Relaxed surfaces of NaKMoO4 (P3m1)

Miller indices refer to the conventional cell with roughly a = 6.0 Å, c = 7.5 Å. A slab's termination, or an adsorbate's site, needn't be the most stable one. Unless it was free, the lattice is the bulk crystal's, which may come from another functional.

A (11-20) slab (8 K, 8 Mo, 8 Na and 32 O atoms), relaxed in r2SCAN with the first 24 atoms held:
56
Lattice="7.4742 0 0 0 10.3147 0 0 0 27.3447" pbc="T T F"
Na 0.019 0 12.184
K 3.764 0 12.184
O 5.996 1.792 12.184
K 1.102 3.438 12.184
O 3.59 3.438 12.184
Mo 5.343 3.438 12.184
Mo 2.185 6.876 12.184
O 3.955 6.876 12.184
Na 6.177 6.876 12.184
O 1.526 8.517 12.184
O 5.996 4.262 13.61
O 1.526 6.056 13.604
O 1.526 0.899 13.741
O 5.996 9.419 13.735
Mo 2.185 1.719 15.161
O 3.955 1.719 15.161
Na 6.177 1.719 15.161
O 1.526 3.359 15.161
Na 0.019 5.157 15.161
K 3.764 5.157 15.161
O 5.996 6.949 15.161
K 1.102 8.596 15.161
O 3.59 8.596 15.161
Mo 5.343 8.596 15.161
O 0.851 1.131 7.891
Na 5.876 1.209 7.909
O 5.83 9.336 7.91
O 3.681 1.824 8.495
O 5.879 6.589 8.723
Mo 1.987 1.871 9.02
Mo 5.31 8.214 9.152
K 1.108 8.916 9.228
O 1.52 3.563 9.272
Na 7.452 5.149 9.34
O 3.558 8.167 9.338
K 3.701 5.106 9.47
O 1.771 0.99 10.549
O 6.126 8.703 10.666
O 5.951 4.329 10.775
O 1.503 6.067 10.759
O 1.503 0.91 16.585
O 5.951 9.487 16.569
O 6.126 3.546 16.679
O 1.771 6.147 16.796
K 3.701 10.264 17.875
O 3.558 3.01 18.007
Na 7.452 10.306 18.004
K 1.108 3.759 18.117
O 1.52 8.72 18.073
Mo 5.31 3.057 18.193
Mo 1.987 7.028 18.325
O 5.879 1.432 18.622
O 3.681 6.982 18.849
O 5.83 4.179 19.435
Na 5.876 6.366 19.436
O 0.851 6.289 19.454

A (01-11) slab (12 K, 12 Mo, 12 Na and 48 O atoms), relaxed in r2SCAN with the first 36 atoms held:
84
Lattice="9.5565 0 0 3.711 11.3175 0 0 0 28.392" pbc="T T F"
K 6.655 0.951 12.025
K 8.511 6.61 12.025
Na 10.397 2.858 12.07
K 4.573 4.768 12.122
Na 12.253 8.517 12.07
K 6.428 10.427 12.122
O 9.368 0.062 12.232
O 11.223 5.721 12.232
O 8.659 3.428 13.332
O 10.515 9.087 13.332
O 5.875 2.846 14.036
O 6.76 5.545 14.036
Mo 2.044 5.597 13.958
O 7.73 8.505 14.036
O 8.616 11.204 14.036
Mo 3.9 11.256 13.958
Na 3.726 1.912 14.152
Na 5.582 7.571 14.152
O 1.588 0.98 14.265
O 2.555 3.929 14.265
Mo 7.275 3.882 14.337
O 3.444 6.639 14.265
Mo 9.131 9.54 14.337
O 4.411 9.587 14.265
O 8.374 0.388 14.954
O 10.23 6.046 14.954
O 7.645 3.76 16.061
O 9.501 9.419 16.061
K 10.366 2.868 16.27
Na 4.552 4.775 16.315
K 12.222 8.527 16.27
Na 6.407 10.433 16.315
K 6.428 1.026 16.367
K 8.284 6.685 16.367
O 3.522 1.979 16.477
O 5.378 7.637 16.477
O 9.421 9.505 7.917
O 7.787 4.198 8.064
Na 8.313 6.435 8.196
K 7.041 10.641 8.239
K 5.123 4.553 8.257
O 6.243 7.032 8.783
O 4.483 1.649 8.863
Mo 9.772 9.13 9.59
Mo 7.99 3.552 9.711
O 9.722 7.34 9.724
O 5.078 9.521 9.722
O 8.113 1.803 9.788
O 3.106 3.917 9.892
Na 13.1 11.268 9.931
O 1.872 1.248 10.007
Na 11.266 5.687 10.02
Mo 5.236 7.789 10.037
Mo 3.376 2.175 10.116
O 3.652 7.016 10.09
O 11.322 9.752 10.176
O 9.436 4.288 10.418
O 8.443 9.811 10.542
O 6.553 4.067 10.612
O 5.906 7.607 11.666
O 4.001 1.931 11.759
O 4.628 11.001 17.488
O 2.597 5.542 17.564
Mo 3.984 2.028 18.185
O 5.285 3.228 18.223
Mo 5.785 7.598 18.2
O 8.708 1.832 18.337
Na 7.451 3.807 18.316
Na 9.31 9.703 18.312
O 11.499 10.384 18.337
O 7.207 8.642 18.473
Mo 9.18 0.135 18.599
O 4.644 0.433 18.57
O 6.459 5.996 18.591
O 10.366 7.542 18.806
O 9.566 4.87 18.917
Mo 11.062 5.881 18.907
O 2.605 2.494 19.172
O 4.407 8.019 19.179
Na 8.311 6.817 19.617
O 3.793 11.301 20.294
O 2.246 5.778 20.476
K 10.164 2.716 20.567
K 12.097 8.806 20.594

A (10-11) slab (12 K, 12 Mo, 12 Na and 48 O atoms), relaxed in r2SCAN with the first 30 atoms held:
84
Lattice="9.5565 0 0 -3.711 11.3175 0 0 0 28.2946" pbc="T T F"
Na 5.861 1.922 12.025
Na 4.005 7.581 12.025
O 0.952 0.312 12.638
O 3.723 1.221 12.649
O -0.903 5.971 12.638
O 1.867 6.88 12.649
Na 2.975 4.109 12.692
Na 1.12 9.768 12.692
O 7.039 0.669 13.62
Mo 2.323 0.762 13.634
O 6.069 3.629 13.62
O 5.183 6.328 13.62
Mo 0.468 6.421 13.634
O 4.213 9.287 13.62
K -0.767 2.882 14.152
K -2.622 8.541 14.152
O 1.946 2.139 14.682
Mo 5.699 5.002 14.67
O 0.979 5.087 14.682
O 0.09 7.797 14.682
O -0.877 10.746 14.682
Mo 3.843 10.661 14.67
K 4.852 1.591 15.469
K 2.996 7.25 15.469
O 4.298 4.543 15.645
O 2.443 10.202 15.645
O 7.083 5.456 15.675
O 5.227 11.115 15.675
Na 2.15 3.838 16.27
Na 0.294 9.497 16.27
Na 9.531 0.045 8.066
O 5.503 4.424 8.447
O 1.19 9.438 8.409
O 4.052 10.012 8.523
O 2.676 3.845 8.687
Na 6.777 2.609 8.888
Na 5.09 7.902 8.87
O -0.067 1.983 9.104
O -1.919 7.705 9.241
Mo 2.441 10.233 9.299
Mo 4.053 4.595 9.435
O -2.311 10.536 9.528
O 5.816 0.658 9.557
O -0.477 4.793 9.64
O 3.79 6.336 9.831
K 0.87 7.043 9.919
K 2.837 1.389 10.054
Mo -0.177 3.24 10.366
Mo -2.06 9.01 10.4
O 4.413 3.709 10.94
O 2.548 9.465 10.892
K 6.765 5.455 11.104
O 7.859 2.811 11.199
O 5.984 8.607 11.249
K 4.783 11.103 11.339
O 1.196 3.257 11.489
O -0.662 9.066 11.485
O 5.289 7.98 16.509
O 7.14 2.279 16.576
Na 1.395 0.341 16.66
Na -0.863 5.826 17.25
O -1.868 9.419 17.195
O 0.446 2.424 17.256
O 3.537 0.675 17.493
O 1.504 5.43 17.769
Mo 6.348 8.451 17.835
Mo 8.331 2.456 17.865
O 1.376 8.309 18.035
K 3.062 10.386 18.333
K 5.516 4.873 18.38
O 8.141 4.03 18.638
O 7.154 7.063 18.588
Mo 1.998 6.808 18.792
O 3.736 6.829 18.931
O 8.126 1.205 19.1
O 5.522 9.436 19.061
Mo 3.582 1.099 19.218
O 3.994 2.809 19.373
O 1.964 0.886 19.939
K 1.255 3.679 19.881
K -0.453 8.844 19.955
O 0.993 11.299 19.983
Na 5.851 11.277 20.17
O 1.213 6.614 20.351

A (01-12) slab (8 K, 8 Mo, 8 Na and 32 O atoms), relaxed in r2SCAN with the first 28 atoms held:
56
Lattice="5.9552 0 0 0 12.738 0 0 0 28.9686" pbc="T T F"
Na 2.978 0.631 12.033
O 2.978 9.067 12.11
O 0 0.584 12.221
Mo 0 6.85 12.239
O 1.42 5.8 12.292
O 4.535 5.8 12.292
Na 2.978 4.188 12.984
K 0 10.561 12.977
Mo 0 1.534 13.716
O 1.426 2.584 13.671
O 4.529 2.584 13.671
O 0 7.792 13.735
O 2.978 12.065 13.832
K 2.978 7.607 14.125
O 0 0.505 15.136
Na 0 4.807 15.059
O 2.978 4.76 15.248
O 1.557 9.976 15.318
O 4.398 9.976 15.318
Mo 2.978 11.026 15.265
K 2.978 2 16.004
Na 0 8.364 16.01
Mo 2.978 5.71 16.743
O 1.552 6.76 16.697
O 4.404 6.76 16.697
O 2.978 11.968 16.761
O 0 3.503 16.858
K 0 11.783 17.151
O 2.978 3.172 7.821
O 2.978 8.893 9.242
Mo 2.978 2.537 9.426
Na 0 9.564 9.4
O 1.551 1.562 9.819
O 4.405 1.562 9.819
Na 0 0 10.045
K 2.978 6.411 10.1
O 1.499 10.979 10.531
O 4.457 10.979 10.531
O 2.978 3.888 10.608
Mo 2.978 9.996 10.609
O 0 7.811 10.754
K 0 3.42 10.977
O 2.978 4.756 18.226
O 0 8.876 18.219
Na 2.978 9.7 18.244
Mo 0 2.575 18.366
O 1.449 1.557 18.468
O 4.506 1.557 18.468
K 0 6.265 18.888
Na 2.978 12.575 19.006
O 1.463 10.875 19.553
O 4.492 10.875 19.553
O 0 3.676 19.749
Mo 0 9.863 19.695
K 2.978 3.135 20.146
O 0 8.766 21.037
